Relaxed structures from a DFT study of rutile TiO2; (110) film strained 25% of the way to the lattice of MoO2

They can include metastable forms, forms that only their symmetry keeps from distorting, and reference structures, such as a clean host or a free molecule. Many lattices were held, and may come from another functional. Learned potentials proposed many of the starting structures, and made any amorphous part.

A crystal, started in the rutile structure (TiO2), relaxed in PBEsol while clamped as a (110) film:
{"group": "Imma", "cell": {"a": 6.516, "b": 11.591, "c": 6.585}, "sites": [["O", "8f", 0.1956, 0, 0], ["O", "8h", 0, 0.1242, 0.6961], ["O", "8h", 0, 0.1254, 0.3056], ["O", "8i", 0.1955, 0.25, 0.9998], ["Ti", "4b", 0, 0, 0.5], ["Ti", "4e", 0, 0.25, 0.5168], ["Ti", "8h", 0, 0.125, 0.0141]]}
